Relaxed crystal structures

Sr2MnMoO6 (P21/c), relaxed in r2SCAN:
{"group": "P2_1/c", "cell": {"a": 5.644, "b": 5.646, "c": 9.751, "beta": 125.26}, "sites": [["Sr", "4e", 0.2537, 0.0252, 0.7496], ["Mn", "2a", 0, 0, 0], ["Mo", "2d", 0.5, 0, 0.5], ["O", "4e", 0.2019, 0.0107, 0.2622], ["O", "4e", 0.2645, 0.7084, 0.0311], ["O", "4e", 0.3259, 0.2311, 0.032]]}

Sr2FeWO6 (P21/c), relaxed in r2SCAN:
{"group": "P2_1/c", "cell": {"a": 5.611, "b": 5.586, "c": 9.682, "beta": 125.39}, "sites": [["Sr", "4e", 0.2512, 0.0085, 0.7497], ["Fe", "2a", 0, 0, 0], ["W", "2d", 0.5, 0, 0.5], ["O", "4e", 0.2152, 0.0023, 0.257], ["O", "4e", 0.2654, 0.7295, 0.0215], ["O", "4e", 0.293, 0.2428, 0.0215]]}
